Relaxed structures: amorphous Fe70P24Si6

A learned potential made each cell by melting and quenching, and DFT then relaxed it at 0 K.

A cell of the glass, with its volume free (Fe70P24Si6), relaxed in r2SCAN:
100
Lattice="10.5527 0 0 0 10.5527 0 0 0 10.5527" pbc="T T T"
Si 10.071 4.385 0.152
Fe 1.163 8.492 0.231
P 3.928 4.352 0.263
Fe 5.434 0.771 0.42
Fe 7.409 9.875 0.367
P 7.119 2.625 0.467
Fe 8.348 6.087 0.498
Fe 3.451 2.123 0.952
Fe 1.888 6.243 0.992
Fe 5.206 8.687 1.226
Fe 1.164 0.325 1.276
Fe 8.896 1.472 1.342
P 10.212 7.16 1.381
Fe 0.684 2.765 1.559
Fe 8.253 4.022 1.557
Fe 5.457 3.434 1.719
Fe 4.56 5.8 1.897
Fe 2.571 4.195 2.149
P 3.453 7.677 2.144
Fe 7.688 8.011 2.131
Fe 9.855 9.332 2.097
P 6.814 5.669 2.224
Fe 3.405 10.014 2.268
Fe 0.065 5.103 2.491
P 7.959 10.482 2.538
P 4.72 1.318 2.639
Fe 1.436 8.046 2.834
Fe 5.927 10.104 2.966
Fe 7.045 2.15 3.052
P 9.437 3.028 3.075
Fe 2.412 1.819 3.231
Fe 10.073 0.875 3.442
Fe 5.603 7.638 3.538
P 1.645 10.206 3.612
Fe 9.806 7.147 3.67
Fe 8.146 4.751 4.009
Fe 5.538 4.904 4.031
Fe 0.903 3.459 4.102
Fe 3.298 6.465 4.126
Fe 4.777 2.642 4.328
P 3.143 4.207 4.299
Fe 8.089 9.266 4.406
P 7.856 6.959 4.622
Fe 3.84 0.24 4.717
Fe 0.043 9.091 4.79
P 1.231 6.884 4.881
P 5.918 9.828 5.133
Fe 8.971 2.609 5.241
P 6.742 3.133 5.201
Fe 1.004 1.004 5.381
Fe 10.102 5.212 5.362
P 5.046 6.53 5.625
Fe 2.405 8.859 5.562
P 9.315 0.218 5.718
Fe 2.82 2.519 5.804
Fe 6.623 7.95 6.143
P 0.389 3.154 6.274
Fe 1.988 4.824 6.321
Fe 7.319 5.221 6.282
Fe 4.792 4.239 6.364
Fe 5.1 1.476 6.525
Fe 9.022 8.12 6.547
Fe 7.323 0.176 6.81
Fe 3.199 6.844 6.837
Si 2.699 0.281 6.933
Fe 4.686 9.464 7.032
Fe 0.551 9.835 6.997
Fe 0.7 7.055 7.051
Fe 7.155 2.715 7.381
P 9.34 5.832 7.422
Fe 9.598 1.761 7.5
Fe 1.55 2.198 7.911
P 3.592 2.99 7.927
Fe 5.257 7.117 8.05
Fe 0.261 4.35 8.234
P 6.191 4.792 8.241
Si 7.157 8.783 8.272
Fe 2.688 8.695 8.364
Fe 9.06 10.107 8.364
P 5.914 0.641 8.588
Fe 7.655 6.498 8.575
Fe 4.003 4.941 8.727
P 0.176 8.493 8.711
Si 2.078 6.19 8.841
Fe 3.729 0.922 8.865
Fe 8.285 4.043 9.161
Fe 1.17 10.514 9.202
Fe 7.882 1.371 9.402
Fe 5.502 2.874 9.437
Fe 5.114 9.221 9.416
Fe 10.363 6.35 9.502
Fe 10.205 2.172 9.789
P 1.889 1.85 10.079
Fe 8.93 8.219 10.15
Fe 1.755 4.148 10.178
Fe 3.791 7.242 10.246
P 6.58 7.619 10.307
Fe 6.034 5.348 10.488
Si 3.187 9.924 10.53
Si 9.761 10.435 10.53

A cell of the glass, with its volume free (Fe70P24Si6), relaxed in r2SCAN:
100
Lattice="10.5164 0 0 0 10.5164 0 0 0 10.5164" pbc="T T T"
P 1.035 6.219 0.079
Fe 4.665 8.142 0.082
Fe 3.85 10.51 0.179
Fe 9.633 7.523 0.335
Fe 2.877 2.246 0.436
Fe 1.785 8.5 0.392
P 7.888 5.817 0.486
Si 7.804 10.37 0.459
Fe 7.243 8.102 0.646
Fe 9.892 4.636 0.689
P 4.491 5.626 0.718
Fe 2.325 4.572 0.848
Fe 10.225 10.204 0.801
Fe 6.9 1.719 1.328
Si 9.186 1.871 1.303
Fe 5.388 3.621 1.694
Fe 1.986 0.429 1.845
Fe 3.031 6.893 1.81
P 3.614 9.178 1.895
Fe 5.806 9.817 1.929
Fe 6.184 6.108 2.014
Fe 0.66 2.77 2.131
Fe 8.04 3.978 2.091
Fe 4.382 1.354 2.187
Fe 0.638 6.519 2.199
P 3.007 3.136 2.515
Fe 8.636 6.513 2.565
Si 10.071 8.561 2.683
Fe 8.263 10.169 2.683
P 6.849 8.079 2.899
P 10.062 4.653 3.112
Fe 1.841 8.744 3.142
Fe 10.48 0.563 3.188
P 6.289 1.147 3.405
Fe 1.828 4.797 3.442
Fe 4.251 5.364 3.422
P 6.47 4.512 3.637
Fe 4.529 8.041 3.627
Fe 8.46 1.942 3.705
Fe 4.827 2.871 4.051
P 2.38 6.856 4.115
P 1.926 0.025 4.403
Fe 2.419 2.154 4.431
Fe 4.364 0.166 4.488
Fe 8.54 8.153 4.505
Fe 6.579 9.678 4.529
Fe 10.424 6.61 4.576
Fe 8.452 4.686 4.653
Fe 6.482 6.646 4.688
Fe 0.453 3.711 5.122
Si 8.795 10.428 5.098
Fe 0.344 9.098 5.196
Si 3.195 4.219 5.331
Fe 0.26 1.19 5.598
Fe 6.63 1.809 5.634
Fe 2.887 8.732 5.647
Fe 4.054 6.466 5.711
P 8.836 2.785 5.756
Fe 5.649 4.314 5.819
P 5.237 8.444 5.812
P 8.332 6.447 6.036
Si 4.31 2.175 6.248
Fe 1.58 5.791 6.198
Fe 2.678 0.54 6.513
Fe 7.338 8.654 6.751
Fe 9.803 7.911 6.95
Fe 5.152 10.473 6.892
Fe 1.911 3.056 6.963
Fe 9.924 5.094 6.966
Fe 6.305 6.448 7.111
Fe 7.784 3.828 7.397
Fe 9.565 10.411 7.365
P 2.547 7.283 7.544
P 7.346 0.357 7.597
Fe 10.048 2.577 7.568
Fe 3.667 5.003 7.568
Fe 1.384 9.318 7.662
P 1.01 1.1 7.901
Fe 4.604 7.995 8
Fe 6.049 2.224 8.106
P 5.855 4.542 8.205
Fe 3.7 1.632 8.567
P 3.549 9.864 8.558
Fe 8.576 6.596 8.684
Fe 0.705 7.079 8.655
Fe 0.819 4.709 8.884
P 6.578 7.992 8.949
P 2.609 3.57 9.141
P 9.283 3.848 9.111
Fe 8.323 9.274 9.107
Fe 8.45 1.545 9.342
P 10.46 9.063 9.307
Fe 5.912 10.32 9.445
Fe 3.116 6.354 9.58
Fe 1.635 0.145 9.806
Fe 4.595 3.911 9.823
Fe 6.059 6.075 9.77
Fe 0.496 2.329 10.155
Fe 7.218 3.611 10.161
P 5.21 1.898 10.426

A cell of the glass, with its volume free (Fe70P24Si6), relaxed in r2SCAN:
100
Lattice="10.5132 0 0 0 10.5132 0 0 0 10.5132" pbc="T T T"
Fe 5.651 3.918 0.03
Fe 9.198 9.573 0.02
Fe 7.526 6.099 0.245
Fe 4.379 7.963 0.164
Fe 0.301 3.09 0.381
P 2.083 1.261 0.587
Fe 2.09 9.457 0.725
Fe 5.017 10.224 0.716
Fe 4.277 1.972 0.944
Fe 1.294 5.317 0.901
Fe 8.362 3.71 0.958
P 9.529 5.633 1.181
Fe 0.185 0.606 1.457
Fe 6.661 1.865 1.545
P 6.289 7.976 1.514
Si 3.642 4.258 1.57
P 0.141 8.866 1.615
Fe 7.434 10.115 1.578
Fe 5.27 5.949 1.727
Fe 8.516 7.794 1.722
P 9.487 2.244 2.127
Fe 2.842 7.05 2.114
P 6.613 4.244 2.172
Fe 1.898 2.954 2.347
P 3.658 9.183 2.259
Fe 2.905 0.797 2.764
Fe 10.275 4.178 2.831
Fe 0.08 6.982 2.837
Fe 5.318 0.229 3.008
Fe 4.922 3.015 3.144
P 1.572 5.276 3.202
Fe 8.269 5.461 3.308
Fe 9.311 9.623 3.322
Fe 7.968 2.995 3.548
Fe 1.5 9.3 3.468
P 7.461 0.693 3.606
Si 4.73 7.077 3.659
Fe 6.688 8.647 3.71
Fe 0.452 1.603 3.761
Fe 3.641 4.988 3.847
P 8.662 7.557 4.094
Fe 6.01 5.051 4.284
Fe 3.843 9.066 4.506
Fe 2.146 6.882 4.633
P 4.218 1.403 4.684
Fe 1.664 3.604 4.921
Si 9.807 3.317 5.019
Fe 10.186 5.739 4.971
P 10.392 10.45 5.098
Fe 0.057 8.152 5.249
Fe 2.238 0.47 5.282
Fe 6.266 2.631 5.27
Fe 6.053 0.147 5.4
Fe 8.603 1.318 5.424
Fe 4.081 3.677 5.753
P 5.749 8.486 5.833
Fe 8.248 9.338 5.778
Fe 7.402 6.915 5.895
Fe 7.985 4.302 5.991
Fe 4.345 6.584 5.974
Si 2.244 8.409 6.326
P 5.873 4.916 6.514
Fe 0.378 1.789 6.596
Si 2.363 5.343 6.561
Fe 4.441 1.452 6.931
Fe 0.176 4.403 6.895
Fe 4.074 9.515 7.026
Fe 0.504 9.835 7.019
P 7.069 1.292 7.127
P 9.095 5.931 7.184
Fe 0.552 7.034 7.449
P 2.275 0.547 7.504
Fe 2.451 2.977 7.494
Fe 6.629 9.671 7.644
Fe 8.892 2.604 7.815
Fe 6.28 3.151 7.89
Fe 5.618 7.527 7.997
Fe 4.227 4.812 8.181
Fe 3.233 7.046 8.229
Fe 8.78 0.098 8.31
Fe 7.107 5.574 8.262
Fe 8.421 7.686 8.441
P 0.473 3.116 8.66
P 10.308 8.869 8.752
Fe 2.073 9.06 8.808
Fe 1.57 5.223 8.896
P 4.517 2.591 8.989
P 4.783 9.495 9.091
Fe 0.465 0.867 9.296
Fe 9.635 5.018 9.318
Fe 3.392 0.733 9.354
P 7.715 3.773 9.403
Fe 6.367 0.93 9.603
P 5.516 6.195 9.762
Fe 6.926 8.823 9.968
Fe 2.633 3.321 10.075
P 2.136 7.302 10.327
Fe 3.517 5.631 10.373
Fe 10.403 7.299 10.394
Si 8.7 1.361 10.509
